Relaxed surfaces of Ni2Si3Ge (R-3m)

Miller indices refer to the conventional cell with roughly a = 3.9 Å, c = 38.0 Å. A slab's termination, or an adsorbate's site, needn't be the most stable one. Unless it was free, the lattice is the bulk crystal's, which may come from another functional.

A (0001) slab (2 Ge, 4 Ni and 6 Si atoms), relaxed in RPBE:
12
Lattice="3.9096 0 0 -1.9548 3.3858 0 0 0 25.2966" pbc="T T F"
Ge 0 0 7.062
Ni 0 2.257 8.007
Si 1.955 1.129 8.674
Si 0 2.257 10.292
Ni 1.955 1.129 11.08
Si 0 0 11.856
Si 1.955 1.129 13.441
Ni 0 0 14.216
Si 0 2.257 15.005
Si 0 0 16.623
Ni 0 2.257 17.289
Ge 1.955 1.129 18.235

A (0001) slab with CO added as an adsorbate (1 C, 6 Ge, 12 Ni, 1 O and 18 Si atoms), relaxed in RPBE with the first 24 atoms held:
38
Lattice="0 6.7717 0 -5.8645 3.3858 0 0 0 25.2966" pbc="T T F"
Ge 0 0 5.812
Ge -1.955 3.386 5.812
Ge -3.91 6.772 5.812
Ni -3.91 2.257 6.757
Ni 0 2.257 6.757
Ni -1.955 5.643 6.757
Si -1.955 1.129 7.424
Si -3.91 4.514 7.424
Si 0 4.514 7.424
Si -3.91 2.257 9.042
Si 0 2.257 9.042
Si -1.955 5.643 9.042
Ni -1.955 1.129 9.83
Ni -3.91 4.514 9.83
Ni 0 4.514 9.83
Si 0 0 10.606
Si -1.955 3.386 10.606
Si -3.91 6.772 10.606
Si -1.955 1.129 12.191
Si -3.91 4.514 12.191
Si 0 4.514 12.191
Ni 0 0 12.966
Ni -1.955 3.386 12.966
Ni -3.91 6.772 12.966
Si -3.91 2.257 13.715
Si -1.955 5.643 13.715
Si 0 2.257 13.892
Si 0 0.046 15.365
Si -1.914 3.362 15.366
Si -3.95 6.748 15.366
Ni -3.909 2.257 15.962
Ni -1.954 5.643 15.962
Ni 0 2.256 16.329
Ge -3.73 4.411 17.072
Ge 0 4.719 17.071
Ge -2.134 7.796 17.073
C 0 2.255 18.157
O -0.001 2.255 19.326

A (0001) slab with CO added as an adsorbate (1 C, 6 Ge, 12 Ni, 1 O and 18 Si atoms), relaxed in RPBE with the first 24 atoms held:
38
Lattice="0 6.7717 0 -5.8645 3.3858 0 0 0 25.2966" pbc="T T F"
Ge 0 0 5.812
Ge -1.955 3.386 5.812
Ge -3.91 6.772 5.812
Ni -3.91 2.257 6.757
Ni 0 2.257 6.757
Ni -1.955 5.643 6.757
Si -1.955 1.129 7.424
Si -3.91 4.514 7.424
Si 0 4.514 7.424
Si -3.91 2.257 9.042
Si 0 2.257 9.042
Si -1.955 5.643 9.042
Ni -1.955 1.129 9.83
Ni -3.91 4.514 9.83
Ni 0 4.514 9.83
Si 0 0 10.606
Si -1.955 3.386 10.606
Si -3.91 6.772 10.606
Si -1.955 1.129 12.191
Si -3.91 4.514 12.191
Si 0 4.514 12.191
Ni 0 0 12.966
Ni -1.955 3.386 12.966
Ni -3.91 6.772 12.966
Si -3.91 2.257 13.777
Si 0 2.257 13.777
Si -1.955 5.643 13.777
Si -1.955 3.385 15.381
Si -3.91 6.771 15.381
Si -0.001 6.771 15.381
Ni 0 2.256 16.05
Ni -1.955 5.642 16.049
Ni -3.91 9.028 16.049
Ge -3.91 4.512 17.03
Ge 0 4.514 17.031
Ge -1.955 7.9 17.031
C -3.778 5.009 21.358
O -3.958 6.097 21.648
